Relaxed structures: Immm Nb3B4(001) on Pm-3m ZrRh3(110)

6 cells of Nb3B4(001) on 3 of ZrRh3(110), with [010] along [1-11]; the film is strained by +3.0% and +1.9% in the plane and −1.0% along its normal. The learned potential PET-MAD placed the film on the substrate, for up to three pairs of terminations. DFT then relaxed up to 6 Å on each side of the interface, with the rest of the substrate held and the rest of the film rigid, and the same atoms of each slab alone.

The interface (48 B, 36 Nb, 45 Rh and 15 Zr atoms), relaxed in r2SCAN+rVV10:
144
Lattice="3.9219 5.5464 0 -7.8438 5.5464 0 0 0 40.32" pbc="T T F"
Rh -3.921 5.54 7.114
Rh 0.001 5.54 7.114
Rh -3.921 11.086 7.114
Zr -3.92 2.772 7.185
Zr 0.002 2.772 7.185
Zr -3.92 8.318 7.185
Rh -1.961 4.156 8.359
Rh 1.961 4.156 8.359
Rh -5.882 6.929 8.359
Rh -1.96 6.929 8.359
Rh 1.962 6.929 8.359
Rh -1.961 9.703 8.359
Zr -0.001 0.001 9.794
Rh 0 2.772 9.77
Zr -3.923 5.547 9.794
Zr -0.001 5.547 9.794
Rh -3.922 8.319 9.77
Rh 0 8.319 9.77
Rh -1.961 1.387 11.168
Rh -1.961 4.156 11.169
Rh 1.961 4.156 11.169
Rh -5.883 6.934 11.168
Rh -1.961 6.934 11.168
Rh -1.961 9.702 11.169
Rh 0 0 12.547
Zr -3.922 2.773 12.547
Zr 0 2.773 12.547
Rh -3.922 5.546 12.547
Rh 0 5.546 12.547
Zr -3.922 8.32 12.547
Rh -1.961 1.387 13.934
Rh -5.883 4.16 13.934
Rh -1.961 4.16 13.934
Rh 1.961 4.16 13.934
Rh -5.883 6.933 13.934
Rh -1.961 6.933 13.934
Zr 0 -0.001 15.338
Rh -3.922 2.773 15.344
Rh 0.006 2.771 15.295
Zr 0.006 5.541 15.282
Zr -3.928 5.551 15.282
Rh -3.928 8.321 15.295
Rh -1.979 4.136 16.64
Rh -1.943 6.955 16.64
Rh -5.836 4.168 16.721
Rh 1.914 6.923 16.721
Rh 1.908 4.168 16.766
Rh -5.83 6.923 16.765
Zr -0.06 2.632 17.933
Zr -3.862 8.458 17.933
Rh -3.996 5.437 18.123
Rh -7.842 5.545 18.085
Rh 0.075 5.653 18.125
Zr 0 8.318 18.207
Rh -1.9 4.322 19.238
Rh -2.021 6.768 19.237
Rh -6.109 4.467 19.648
Rh 2.189 6.619 19.648
Rh 1.117 3.913 19.752
Rh -5.036 7.174 19.752
Nb -4.08 5.042 21.107
Nb 0.159 6.044 21.106
Nb 0.813 1.367 21.162
Nb -4.733 9.719 21.162
Nb -1.661 3.181 21.271
Nb -2.259 7.904 21.272
B 0.651 3.704 21.956
B -6.451 4.661 21.957
B 2.531 6.424 21.957
B -4.571 7.381 21.956
B -1.96 5.542 22.07
B 0.001 8.316 22.062
B -5.882 8.316 22.828
B -5.178 3.743 22.9
B -0.645 4.617 22.887
B -3.275 6.468 22.887
B 1.258 7.342 22.9
B -3.921 11.089 22.88
Nb -0.329 2.289 23.785
Nb -2.939 4.166 23.813
Nb 1.622 5.062 23.759
Nb -5.542 6.023 23.759
Nb -0.981 6.919 23.813
Nb -3.591 8.796 23.785
B -5.222 3.708 24.695
B -0.637 4.612 24.692
B -3.283 6.473 24.692
B 1.302 7.377 24.695
B -5.882 8.316 24.664
B -3.921 11.089 24.681
B 0.658 3.69 25.636
B -6.529 4.627 25.645
B 2.609 6.457 25.645
B -4.578 7.395 25.636
B -1.96 5.542 25.657
B 0.001 8.316 25.652
Nb -1.633 3.231 26.352
Nb -4.248 5.08 26.352
Nb 0.328 6.005 26.352
Nb -6.862 6.929 26.352
Nb -2.287 7.853 26.352
Nb -4.901 9.702 26.352
Nb 0.654 3.694 28.177
Nb -1.961 5.542 28.177
Nb 2.615 6.467 28.177
Nb -4.575 7.391 28.177
Nb 0 8.316 28.177
Nb -2.614 10.164 28.177
B -1.634 3.231 28.883
B -4.248 5.08 28.883
B 0.327 6.004 28.883
B -6.863 6.929 28.883
B -2.288 7.853 28.883
B -4.902 9.702 28.883
B -0.329 2.307 29.836
B -2.943 4.155 29.836
B 1.632 5.08 29.836
B -5.558 6.004 29.836
B -0.982 6.929 29.836
B -3.597 8.777 29.836
Nb -0.654 4.618 30.739
Nb -3.268 6.467 30.739
Nb 1.307 7.392 30.739
Nb -5.883 8.316 30.739
Nb -1.307 9.24 30.739
Nb -3.922 11.089 30.739
B -0.328 2.305 31.618
B -2.943 4.154 31.618
B 1.633 5.078 31.618
B -5.558 6.003 31.618
B -0.982 6.927 31.618
B -3.597 8.776 31.618
B -1.635 3.229 32.553
B -4.25 5.078 32.553
B 0.326 6.003 32.553
B -6.864 6.927 32.553
B -2.289 7.851 32.553
B -4.903 9.7 32.553
Nb 0.654 3.692 33.228
Nb -1.96 5.541 33.228
Nb 2.615 6.466 33.228
Nb -4.575 7.39 33.228
Nb 0.001 8.315 33.228
Nb -2.614 10.163 33.228

The strained slab of Immm Nb3B4(001) alone (48 B and 36 Nb atoms), relaxed in r2SCAN+rVV10:
84
Lattice="3.9219 5.5464 0 -7.8438 5.5464 0 0 0 25.6" pbc="T T F"
Nb -1.631 3.228 6.834
Nb -4.246 5.077 6.834
Nb 0.33 6.001 6.834
Nb -6.86 6.926 6.834
Nb -2.285 7.85 6.834
Nb -4.899 9.699 6.834
B 0.657 3.69 7.472
B -1.958 5.539 7.472
B 2.617 6.463 7.472
B -4.573 7.388 7.472
B 0.003 8.312 7.472
B -2.612 10.161 7.472
B -0.651 4.615 8.394
B -3.265 6.463 8.394
B 1.31 7.388 8.394
B -5.88 8.312 8.394
B -1.305 9.237 8.394
B -3.919 11.085 8.394
Nb -0.324 2.304 9.324
Nb -2.939 4.153 9.324
Nb 1.637 5.077 9.324
Nb -5.554 6.001 9.324
Nb -0.978 6.926 9.324
Nb -3.592 8.775 9.324
B -0.651 4.615 10.221
B -3.266 6.463 10.221
B 1.31 7.388 10.221
B -5.88 8.312 10.221
B -1.305 9.237 10.221
B -3.919 11.085 10.221
B 0.656 3.69 11.179
B -1.958 5.539 11.179
B 2.617 6.463 11.179
B -4.573 7.388 11.179
B 0.003 8.312 11.179
B -2.612 10.161 11.179
Nb -1.631 3.228 11.887
Nb -4.246 5.077 11.887
Nb 0.33 6.001 11.887
Nb -6.861 6.926 11.887
Nb -2.285 7.85 11.887
Nb -4.9 9.699 11.887
Nb 0.656 3.69 13.713
Nb -1.959 5.539 13.713
Nb 2.616 6.463 13.713
Nb -4.574 7.388 13.713
Nb 0.002 8.312 13.713
Nb -2.613 10.161 13.713
B -1.632 3.228 14.419
B -4.247 5.077 14.419
B 0.329 6.001 14.419
B -6.862 6.925 14.419
B -2.286 7.85 14.419
B -4.901 9.699 14.419
B -0.327 2.303 15.371
B -2.942 4.152 15.371
B 1.634 5.076 15.371
B -5.556 6.001 15.371
B -0.981 6.925 15.371
B -3.595 8.774 15.371
Nb -0.652 4.615 16.274
Nb -3.267 6.464 16.274
Nb 1.309 7.388 16.274
Nb -5.881 8.313 16.274
Nb -1.306 9.237 16.274
Nb -3.92 11.086 16.274
B -0.327 2.302 17.154
B -2.941 4.151 17.154
B 1.634 5.075 17.154
B -5.556 5.999 17.154
B -0.981 6.924 17.154
B -3.595 8.773 17.154
B -1.634 3.226 18.089
B -4.248 5.075 18.089
B 0.327 5.999 18.089
B -6.863 6.924 18.089
B -2.287 7.848 18.089
B -4.902 9.697 18.089
Nb 0.656 3.689 18.764
Nb -1.959 5.538 18.764
Nb 2.617 6.463 18.764
Nb -4.574 7.387 18.764
Nb 0.002 8.311 18.764
Nb -2.613 10.16 18.764

The interface (48 B, 36 Nb, 45 Rh and 15 Zr atoms), relaxed in r2SCAN+rVV10:
144
Lattice="3.9219 5.5464 0 -7.8438 5.5464 0 0 0 40.32" pbc="T T F"
Rh -1.961 1.417 6.944
Rh -1.958 4.128 6.943
Rh 1.963 4.129 6.943
Rh -5.883 6.964 6.944
Rh -1.961 6.964 6.944
Rh -1.958 9.675 6.943
Zr 0 0.002 8.164
Rh -3.921 2.775 8.201
Rh 0.001 2.775 8.201
Zr -3.922 5.549 8.164
Zr -0.001 5.549 8.164
Rh -3.921 8.322 8.201
Rh -5.883 4.171 9.579
Rh -1.961 4.171 9.579
Rh 1.961 4.172 9.579
Rh -5.882 6.923 9.578
Rh -1.96 6.923 9.578
Rh 1.962 6.923 9.578
Rh 0 0.001 10.959
Zr -3.923 2.776 10.955
Zr -0.001 2.776 10.955
Rh -3.922 5.547 10.959
Rh 0 5.547 10.959
Zr -3.923 8.322 10.955
Rh -1.961 1.387 12.331
Rh -5.883 4.16 12.331
Rh -1.961 4.16 12.331
Rh 1.961 4.16 12.331
Rh -5.883 6.933 12.331
Rh -1.961 6.933 12.331
Zr 0 0 13.718
Rh -3.922 2.773 13.718
Rh 0 2.773 13.718
Zr -3.922 5.546 13.718
Zr 0 5.546 13.718
Rh -3.922 8.32 13.718
Rh 1.952 4.141 15.114
Rh -1.983 4.164 15.099
Rh -5.883 6.944 15.096
Rh -1.958 6.942 15.113
Rh 1.948 6.921 15.106
Rh -1.964 9.695 15.096
Zr -0.044 2.764 16.388
Zr -3.874 2.764 16.477
Rh -0.034 5.535 16.462
Rh 3.884 5.523 16.497
Rh -3.872 5.575 16.478
Zr -3.923 8.328 16.513
Rh -5.784 4.242 17.807
Rh -5.925 6.868 17.822
Rh 1.928 4.13 17.94
Rh 1.991 6.874 17.94
Rh -1.856 7.063 17.94
Rh -2.071 4.096 18.041
Zr -0.044 5.453 19.048
Rh -0.075 2.689 19.109
Zr -3.684 5.889 19.154
Zr -3.823 10.81 19.196
Rh -0.895 8.764 19.89
Rh -5.314 8.087 19.95
Nb -2.618 3.747 21.266
Nb -0.055 1.969 21.389
Nb 1.872 4.76 21.375
Nb -5.353 5.648 21.444
Nb -3.256 8.434 21.354
Nb -0.73 6.628 21.463
B -0.37 4.299 22.135
B -2.997 6.084 22.071
B -3.671 10.736 22.058
B 1.584 7.046 22.176
B -5.601 7.979 22.153
B -0.977 8.92 22.151
B 0.936 3.362 23.036
B -1.7 5.164 23.016
B 2.875 6.112 23.046
B -4.284 7.036 23.03
B 0.314 7.986 23.052
B -2.341 9.808 23.056
Nb -3.95 4.724 23.939
Nb -6.597 6.57 23.942
Nb -2.005 7.498 23.944
Nb -4.613 9.361 23.929
Nb -1.35 2.898 23.954
Nb 0.604 5.649 23.971
B 0.941 3.339 24.847
B -1.687 5.19 24.838
B 2.897 6.11 24.846
B -4.285 7.042 24.836
B -2.329 9.815 24.843
B 0.289 7.97 24.853
B -0.373 4.265 25.813
B -2.986 6.115 25.805
B 1.594 7.042 25.811
B -5.596 7.964 25.795
B -1.022 8.892 25.805
B -3.642 10.735 25.812
Nb -0.043 1.956 26.514
Nb -2.658 3.805 26.514
Nb 1.918 4.729 26.514
Nb -5.272 5.654 26.514
Nb -0.697 6.578 26.514
Nb -3.311 8.427 26.514
Nb -0.371 4.267 28.339
Nb -2.985 6.116 28.339
Nb 1.59 7.04 28.339
Nb -5.6 7.965 28.339
Nb -1.024 8.889 28.339
Nb -3.639 10.738 28.339
B -0.044 1.956 29.045
B -2.659 3.805 29.045
B 1.917 4.729 29.045
B -5.273 5.653 29.045
B -0.697 6.578 29.045
B -3.312 8.427 29.045
B -1.353 2.88 29.998
B -3.968 4.729 29.998
B 0.608 5.653 29.998
B -6.582 6.578 29.998
B -2.007 7.502 29.998
B -4.621 9.351 29.998
Nb 0.936 3.343 30.901
Nb -1.678 5.192 30.901
Nb 2.897 6.116 30.901
Nb -4.293 7.041 30.901
Nb 0.283 7.965 30.901
Nb -2.332 9.814 30.901
B -1.353 2.879 31.78
B -3.968 4.727 31.78
B 0.608 5.652 31.78
B -6.582 6.576 31.78
B -2.007 7.501 31.78
B -4.621 9.349 31.78
B -0.045 1.954 32.715
B -2.66 3.803 32.715
B 1.916 4.727 32.715
B -5.274 5.652 32.715
B -0.699 6.576 32.715
B -3.313 8.425 32.715
Nb -0.37 4.266 33.39
Nb -2.985 6.115 33.39
Nb 1.591 7.039 33.39
Nb -5.6 7.964 33.39
Nb -1.024 8.888 33.39
Nb -3.639 10.737 33.39
